Relaxed structures from a DFT study of C on Ga's site at the As core of the 90° Shockley partial in GaAs (F-43m)

They can include metastable forms and reference structures, such as a clean host or a free molecule. Learned potentials proposed many of the starting structures, and made any amorphous part.

The defect in the dipole's cell (As288CGa287, charge -3), relaxed in r2SCAN:
576
Lattice="19.6274 -19.6999 0.0151 21.968 19.6999 -0.0305 0 0 16.0337" pbc="T T T"
Ga 22.726 -15.997 0.011
As 15.636 -13.647 0.009
As 22.628 -13.54 0.008
Ga 17.961 -12.776 0.011
As 10.987 -10.323 0.016
As 17.952 -10.302 0.009
Ga 20.275 -9.462 0.007
As 20.32 -6.999 0.008
As 27.212 -6.981 -0.002
Ga 15.703 -6.164 0.001
Ga 22.64 -6.161 0.004
Ga 29.515 -6.179 0.008
Ga 8.608 -6.134 0.015
As 36.215 -3.828 0.007
As 8.515 -3.672 0.017
As 15.834 -3.703 -0.002
As 22.76 -3.704 0.007
As 29.576 -3.748 0.012
Ga 3.818 -2.866 0.012
Ga 18.195 -2.883 0.004
Ga 25.082 -2.864 -0.001
Ga 38.392 -2.848 0.002
As 18.531 -0.436 0.004
As 25.359 -0.414 0.001
As 37.922 -0.328 -0.007
C 35.933 0.275 0.033
Ga 1.112 0.414 0.012
Ga 20.855 0.412 -0.007
As 35.531 2.392 0.004
As 28.111 2.846 0.007
As 21.139 2.863 0
As 14.362 3.001 -0.008
Ga 30.528 3.593 0.041
Ga 37.748 3.57 -0.018
Ga 16.645 3.75 0.001
Ga 23.474 3.698 0.003
As 30.58 6.083 0.019
As 16.716 6.185 0.001
As 23.585 6.157 -0.002
Ga 32.942 6.86 -0.006
Ga 19.01 6.993 -0.006
Ga 25.917 6.973 0.004
As 19.029 9.439 -0.009
As 25.951 9.436 -0.005
Ga 14.434 10.228 0.013
Ga 21.325 10.269 -0.011
Ga 28.28 10.252 0.003
As 14.407 12.658 0.039
As 21.287 12.725 -0.018
As 28.255 12.719 -0.01
Ga 16.693 13.45 -0.006
Ga 23.589 13.545 -0.017
As 23.484 15.999 -0.027
Ga 31.855 -2.899 0.064
As 3.457 -0.415 0.077
Ga 7.918 0.397 0.057
As 32.318 -0.531 0.175
Ga 13.889 0.617 0.275
Ga 11.646 0.611 1.308
As 34.939 -0.352 1.713
Ga 12.185 -6.073 1.942
As 12.248 -3.584 1.853
As 10.972 2.935 1.897
Ga 8.716 7.037 1.945
As 21.942 19.273 1.947
As 16.999 -16.828 2.032
Ga 19.296 -15.998 2.021
As 19.17 -13.547 2.013
As 26.058 -13.494 1.989
Ga 14.452 -12.813 2.012
Ga 21.474 -12.72 2.009
As 14.464 -10.314 2.004
As 21.443 -10.266 2.009
As 28.328 -10.23 1.986
Ga 16.793 -9.466 2.014
Ga 30.641 -9.454 1.996
Ga 9.829 -9.429 2.019
Ga 23.745 -9.43 2.007
As 16.84 -6.991 2.02
As 23.777 -6.98 2.007
As 30.648 -7.025 1.998
As 9.839 -6.926 2.012
Ga 19.177 -6.169 2.015
Ga 26.085 -6.162 2
As 5.037 -3.671 2.023
As 19.305 -3.707 2.024
As 26.175 -3.713 2.002
Ga 21.645 -2.868 2.014
Ga 28.481 -2.901 1.998
Ga 14.69 -2.822 1.982
Ga 35.183 -2.808 1.961
As 28.741 -0.456 1.969
As 21.923 -0.415 2.024
Ga 17.503 0.401 2.037
Ga 24.26 0.426 2.006
Ga 39.232 0.421 1.97
As 31.696 2.693 2.048
As 4.248 2.875 2
As 17.717 2.86 2.005
As 24.613 2.873 2.013
Ga 34.171 3.339 1.997
Ga 20.022 3.691 2.009
Ga 26.989 3.676 2.024
Ga 6.501 3.763 1.962
Ga 13.214 3.826 1.969
As 34.121 5.924 1.963
As 20.132 6.149 2
As 27.079 6.146 2.011
As 13.274 6.246 1.997
Ga 29.436 6.929 2.028
Ga 15.58 6.992 2.003
Ga 22.442 6.984 2.003
As 15.59 9.425 2.007
As 22.478 9.444 1.995
As 29.465 9.42 2.007
Ga 17.883 10.239 2.002
Ga 24.793 10.272 1.998
As 17.85 12.678 1.999
As 24.77 12.733 1.99
Ga 20.119 13.547 1.977
Ga 27.088 13.567 1.995
As 20.006 16.007 1.959
Ga 22.288 16.82 1.968
Ga 32.929 -6.164 2.062
As 32.918 -3.722 2.105
Ga 7.357 -2.797 2.063
As 15.211 -0.409 2.063
Ga 4.661 0.424 2.063
As 7.045 -0.34 2.203
Ga 31.12 0.247 2.166
As 11.755 -0.367 3.636
Ga 36.018 0.385 3.784
Ga 11.198 -2.76 3.913
Ga 9.862 3.812 3.927
As 9.854 6.245 3.942
As 20.449 -16.829 4.025
Ga 22.737 -15.999 4.025
As 15.692 -13.546 4.019
As 22.624 -13.546 4.015
Ga 18.007 -12.724 4.019
Ga 24.915 -12.715 4.008
As 10.994 -10.318 4.008
As 17.98 -10.265 4.015
As 24.877 -10.268 4.008
Ga 27.173 -9.458 3.995
Ga 13.307 -9.423 3.998
Ga 20.297 -9.443 4.014
As 20.337 -6.987 4.015
As 27.177 -7.028 4.003
As 13.329 -6.925 3.981
Ga 29.486 -6.29 3.997
Ga 22.652 -6.152 4.012
Ga 15.684 -6.128 4.022
Ga 8.684 -6.019 4.022
As 29.488 -3.883 3.987
As 15.781 -3.658 4.035
As 22.772 -3.699 4.014
As 36.266 -3.734 3.971
As 8.71 -3.506 4.03
Ga 3.794 -2.876 4.012
Ga 18.165 -2.862 4.028
Ga 25.093 -2.87 4.008
As 3.448 -0.421 4.006
As 25.356 -0.42 4.01
As 38.313 -0.438 4.031
Ga 1.118 0.413 3.979
Ga 14.054 0.392 4.05
Ga 27.681 0.377 3.969
As 28.156 2.817 4.024
As 35.475 2.805 4.02
As 14.284 2.869 3.958
As 21.145 2.868 4.017
As 7.578 3.003 3.993
Ga 16.582 3.678 4.001
Ga 23.479 3.703 4.016
Ga 37.763 3.7 3.993
As 16.686 6.133 4.003
As 30.604 6.055 4.038
As 23.594 6.167 4.008
Ga 32.959 6.864 3.97
Ga 12.144 7.038 3.999
Ga 18.987 6.957 4.004
Ga 25.927 6.992 4.008
As 19.022 9.407 3.999
As 12.141 9.464 4.002
As 25.972 9.463 4.001
Ga 14.449 10.232 4.007
Ga 21.315 10.258 3.995
Ga 28.308 10.296 4.001
As 14.435 12.662 4.019
As 21.281 12.715 3.983
As 28.314 12.782 3.995
Ga 16.704 13.522 3.99
Ga 23.58 13.537 3.99
As 23.468 15.991 3.978
Ga 18.898 16.807 3.997
Ga 31.723 -3.011 4.124
As 18.505 -0.415 4.094
Ga 20.848 0.415 4.058
Ga 30.603 3.55 4.065
Ga 8.077 0.613 4.291
As 31.234 -0.625 4.545
Ga 10.313 0.601 5.332
As 28.944 -0.578 5.82
As 34.902 -0.472 5.767
As 10.943 2.928 5.908
As 16.986 -16.827 6.034
Ga 19.284 -15.997 6.034
As 19.176 -13.54 6.027
As 26.05 -13.498 6.028
Ga 14.511 -12.72 6.02
Ga 21.479 -12.72 6.025
As 21.445 -10.264 6.021
As 14.491 -10.249 6.007
As 28.32 -10.246 6.001
Ga 30.622 -9.455 6.023
Ga 9.831 -9.429 6.015
Ga 16.821 -9.435 6.019
Ga 23.747 -9.432 6.012
As 16.863 -6.974 6.014
As 23.777 -6.983 6.017
As 30.621 -7.03 6.024
As 9.838 -6.927 6.022
Ga 32.925 -6.268 6.043
Ga 19.198 -6.158 6.02
Ga 26.085 -6.177 6.012
Ga 12.182 -6.072 6.006
As 5.008 -3.698 6.013
As 19.329 -3.702 6.018
As 26.168 -3.734 6.016
As 12.233 -3.58 6.006
Ga 28.474 -2.969 5.98
Ga 21.67 -2.866 6.024
Ga 35.121 -2.929 5.964
Ga 7.316 -2.819 6.014
As 21.995 -0.419 6.039
Ga 24.327 0.428 6.037
Ga 39.398 0.43 6.011
As 4.238 2.876 6.021
As 17.69 2.859 6.016
As 24.628 2.88 6.018
Ga 13.233 3.723 5.971
Ga 20.008 3.686 6.014
Ga 26.997 3.686 6.002
Ga 34.258 3.66 6.019
Ga 6.501 3.76 6.024
As 20.123 6.146 6.012
As 34.164 6.127 6
As 13.259 6.174 5.989
As 27.084 6.154 6.01
Ga 8.715 7.017 5.964
Ga 15.561 6.966 6.002
Ga 22.435 6.982 6.006
Ga 29.438 6.951 6.016
As 15.584 9.405 6.005
As 22.472 9.441 6.002
As 29.464 9.435 6.006
Ga 17.877 10.232 5.996
Ga 24.787 10.264 6.002
As 17.856 12.675 5.981
As 24.758 12.722 5.996
Ga 20.138 13.522 5.999
Ga 27.074 13.548 5.992
As 20.052 15.971 5.994
Ga 22.322 16.82 5.999
As 22.085 19.284 6.011
As 32.901 -3.847 6.069
Ga 14.643 -2.792 6.062
As 6.756 -0.405 6.091
Ga 4.471 0.41 6.056
Ga 17.314 0.413 6.086
As 31.93 2.79 6.082
As 14.922 -0.338 6.205
Ga 32.645 0.391 6.235
As 10.2 -0.393 7.641
Ga 35.964 0.355 7.796
Ga 10.82 -2.785 7.915
Ga 9.876 3.778 7.929
As 20.44 -16.827 8.047
Ga 22.727 -15.995 8.039
As 15.684 -13.548 8.03
As 22.632 -13.536 8.031
Ga 18.001 -12.722 8.032
Ga 24.913 -12.669 8.021
As 10.99 -10.274 8.033
As 17.978 -10.259 8.029
As 24.891 -10.226 8.02
Ga 13.32 -9.433 8.016
Ga 20.298 -9.437 8.027
Ga 27.196 -9.415 8.006
As 13.362 -6.957 7.993
As 20.34 -6.977 8.029
As 27.223 -6.971 8.017
Ga 15.71 -6.15 8.022
Ga 29.531 -6.169 8.029
Ga 8.608 -6.136 8.033
Ga 22.662 -6.146 8.026
As 36.264 -3.798 7.959
As 8.512 -3.673 8.037
As 15.838 -3.692 8.017
As 22.792 -3.689 8.03
As 29.593 -3.72 8.021
Ga 3.828 -2.87 8.041
Ga 18.2 -2.874 8.026
Ga 25.123 -2.853 8.025
As 18.536 -0.429 8.026
As 25.527 -0.414 7.987
As 38.271 -0.443 7.971
Ga 20.862 0.415 8.02
Ga 27.949 0.399 7.957
As 35.452 2.795 8.005
As 7.634 2.88 8.004
As 21.142 2.868 8.018
As 28.194 2.853 7.986
As 14.358 3.001 8.009
Ga 30.61 3.596 8.043
Ga 23.476 3.705 8.014
Ga 37.753 3.688 8.012
Ga 16.64 3.754 8.017
As 30.608 6.091 8.013
As 9.844 6.214 7.964
As 16.711 6.189 8.014
As 23.584 6.165 8.013
Ga 32.947 6.932 8.007
Ga 12.141 7 7.993
Ga 19.004 7 8.013
Ga 25.919 6.978 8.011
As 12.137 9.431 8.003
As 19.026 9.446 8.012
As 25.952 9.441 8.009
Ga 14.446 10.202 8.012
Ga 21.326 10.266 8.01
Ga 28.281 10.259 8.01
As 14.432 12.626 8.025
As 21.293 12.715 8.009
As 28.253 12.724 8.004
Ga 16.71 13.47 7.981
Ga 23.593 13.542 8.007
As 23.495 15.995 8.008
Ga 18.878 16.795 7.984
Ga 31.924 -3.018 8.132
As 3.491 -0.417 8.12
Ga 1.163 0.418 8.084
Ga 7.906 0.395 8.079
Ga 13.883 0.617 8.291
As 32.511 -0.631 8.497
Ga 11.641 0.609 9.325
As 34.756 -0.626 9.669
As 12.246 -3.582 9.873
As 10.971 2.934 9.915
As 16.967 -16.84 10.044
Ga 19.268 -16.001 10.047
As 19.168 -13.545 10.037
As 26.054 -13.497 10.01
Ga 14.463 -12.773 10.033
Ga 21.474 -12.718 10.033
As 14.47 -10.284 10.028
As 21.45 -10.26 10.03
As 28.315 -10.239 10.008
Ga 30.62 -9.468 10.021
Ga 16.801 -9.45 10.035
Ga 23.754 -9.419 10.029
As 16.848 -6.978 10.04
As 23.797 -6.968 10.029
As 30.617 -7.042 10.031
As 9.84 -6.924 10.037
Ga 19.186 -6.16 10.034
Ga 12.186 -6.07 9.965
Ga 26.108 -6.14 10.025
As 19.319 -3.699 10.041
As 26.226 -3.688 10.028
Ga 35.138 -3.032 9.97
Ga 21.662 -2.86 10.03
Ga 28.548 -2.879 10.046
Ga 14.688 -2.82 10.001
As 21.979 -0.411 10.023
As 28.912 -0.437 10.038
Ga 24.347 0.421 9.989
Ga 39.248 0.4 10.03
As 4.25 2.872 10.026
As 17.715 2.866 10.021
As 24.633 2.874 10.006
Ga 34.126 3.521 10.006
Ga 20.02 3.698 10.023
Ga 27.007 3.672 10.005
Ga 6.5 3.76 9.983
Ga 13.213 3.825 9.987
As 34.107 6.034 10.002
As 27.089 6.145 10.007
As 13.274 6.244 10.016
As 20.13 6.155 10.017
Ga 29.441 6.946 10.02
Ga 8.71 7.03 9.966
Ga 15.58 6.99 10.021
Ga 22.441 6.989 10.02
As 15.588 9.422 10.025
As 22.476 9.449 10.02
As 29.466 9.432 10.013
Ga 17.874 10.258 10.018
Ga 24.793 10.271 10.016
As 17.833 12.703 10.018
As 24.768 12.732 10.017
Ga 20.12 13.529 10.009
Ga 27.087 13.565 10.018
As 20.015 15.976 10.002
Ga 22.289 16.816 10.003
As 21.958 19.27 10.014
Ga 9.832 -9.427 10.052
Ga 32.927 -6.323 10.065
As 32.913 -3.926 10.129
As 5.035 -3.673 10.054
Ga 7.356 -2.8 10.088
As 15.207 -0.406 10.079
Ga 4.661 0.421 10.113
Ga 17.497 0.406 10.052
As 31.696 2.772 10.09
As 7.045 -0.343 10.235
Ga 31.256 0.331 10.342
As 11.757 -0.367 11.653
Ga 11.199 -2.76 11.933
As 37.999 -0.452 11.934
Ga 9.864 3.81 11.945
As 20.448 -16.832 12.04
Ga 22.737 -15.995 12.043
As 15.646 -13.599 12.034
As 22.627 -13.54 12.036
Ga 17.971 -12.754 12.036
Ga 24.919 -12.701 12.028
As 17.965 -10.288 12.033
As 24.891 -10.249 12.029
Ga 20.286 -9.454 12.032
Ga 13.303 -9.43 12.031
Ga 27.19 -9.421 12.018
As 20.337 -6.994 12.031
As 27.217 -6.979 12.029
As 13.328 -6.93 12.005
Ga 29.524 -6.183 12.038
Ga 15.682 -6.131 12.043
Ga 22.655 -6.15 12.029
Ga 8.685 -6.022 12.046
As 22.788 -3.695 12.027
As 29.597 -3.748 12.05
Ga 3.783 -2.876 12.045
Ga 18.164 -2.861 12.039
Ga 25.114 -2.857 12.028
As 25.41 -0.409 12.014
Ga 20.859 0.414 12.046
Ga 27.752 0.416 12.013
As 35.35 2.731 11.991
As 14.286 2.87 11.975
As 21.151 2.867 12.022
As 28.129 2.859 12.032
As 7.582 3.001 12.011
Ga 37.68 3.629 12.001
Ga 16.583 3.684 12.019
Ga 23.488 3.699 12.017
As 16.685 6.139 12.024
As 30.581 6.111 12.045
As 9.853 6.242 11.96
As 23.598 6.163 12.017
Ga 32.953 6.851 12.044
Ga 12.143 7.034 12.017
Ga 18.985 6.966 12.02
Ga 25.933 6.984 12.015
As 19.015 9.418 12.016
As 12.139 9.458 12.02
As 25.975 9.456 12.014
Ga 14.452 10.208 12.038
Ga 21.31 10.263 12.023
Ga 28.309 10.292 12.018
As 21.268 12.721 12.024
As 28.315 12.778 12.014
Ga 16.681 13.531 12.025
Ga 23.571 13.537 12.016
As 23.454 15.991 12.016
Ga 18.846 16.831 11.992
As 10.994 -10.327 12.053
As 15.78 -3.66 12.051
As 36.22 -3.724 12.056
As 8.712 -3.509 12.052
Ga 31.884 -2.917 12.115
As 3.422 -0.423 12.055
As 18.511 -0.415 12.097
Ga 35.459 0.246 12.094
Ga 1.08 0.404 12.05
Ga 14.054 0.393 12.067
Ga 30.536 3.637 12.087
As 14.433 12.626 12.059
As 32.42 -0.559 12.257
Ga 8.085 0.612 12.314
Ga 10.32 0.603 13.351
As 10.948 2.929 13.926
As 16.964 -16.847 14.012
Ga 19.271 -16.014 14.033
As 19.156 -13.559 14.039
As 26.054 -13.493 14.044
Ga 14.439 -12.824 14.042
Ga 21.465 -12.726 14.04
As 14.461 -10.324 14.028
As 21.44 -10.269 14.037
As 28.324 -10.238 14.017
Ga 16.79 -9.478 14.036
Ga 9.83 -9.435 14.047
Ga 23.745 -9.426 14.029
Ga 30.625 -9.44 14.034
As 16.847 -7.006 14.03
As 23.783 -6.975 14.034
As 30.632 -7.013 14.044
As 9.838 -6.933 14.046
Ga 19.182 -6.176 14.032
Ga 12.181 -6.076 14.026
Ga 26.093 -6.147 14.031
As 5.01 -3.703 14.032
As 19.317 -3.717 14.028
As 26.196 -3.7 14.036
As 12.235 -3.583 14.024
Ga 21.658 -2.875 14.028
Ga 28.509 -2.883 14.043
Ga 7.316 -2.818 14.032
As 21.975 -0.426 14.033
As 28.802 -0.448 14.024
Ga 24.298 0.427 14.017
Ga 39.106 0.391 13.962
As 4.245 2.878 14.034
As 17.695 2.859 14.03
As 24.611 2.877 14.029
Ga 13.237 3.723 13.989
Ga 20.015 3.682 14.024
Ga 26.973 3.694 14.034
Ga 6.506 3.765 14.038
As 20.127 6.144 14.023
As 13.262 6.173 14.006
As 27.075 6.159 14.029
Ga 8.718 7.024 13.979
Ga 15.562 6.969 14.03
Ga 22.44 6.974 14.021
Ga 29.425 6.957 14.049
As 15.581 9.409 14.044
As 22.474 9.435 14.02
As 29.46 9.438 14.03
Ga 17.873 10.237 14.018
Ga 24.79 10.256 14.018
As 17.836 12.681 14.012
As 24.758 12.715 14.013
Ga 27.075 13.541 14.011
Ga 20.104 13.559 14.028
As 19.983 16.023 14.026
Ga 22.27 16.834 14.018
As 21.894 19.284 14.028
Ga 32.934 -6.236 14.07
As 32.925 -3.826 14.109
Ga 14.644 -2.793 14.078
Ga 35.132 -2.83 14.104
As 6.76 -0.406 14.112
Ga 4.479 0.412 14.075
Ga 17.32 0.412 14.095
As 31.653 2.694 14.081
Ga 34.114 3.324 14.053
As 34.112 5.914 14.056
As 14.926 -0.339 14.219
Ga 31.181 0.212 14.184
As 34.788 -0.386 14.455
As 10.209 -0.393 15.656
Ga 10.824 -2.785 15.93
Ga 9.878 3.781 15.944
As 20.438 -16.828 16.043
Ga 24.909 -12.672 16.035
As 24.886 -10.231 16.034
Ga 13.308 -9.462 16.029
Ga 27.19 -9.42 16.021
As 13.357 -6.979 16.007
Ga 27.695 0.405 15.999
As 7.637 2.882 16.017
As 9.847 6.217 15.978
Ga 12.143 7.002 16.006
As 12.138 9.432 16.012
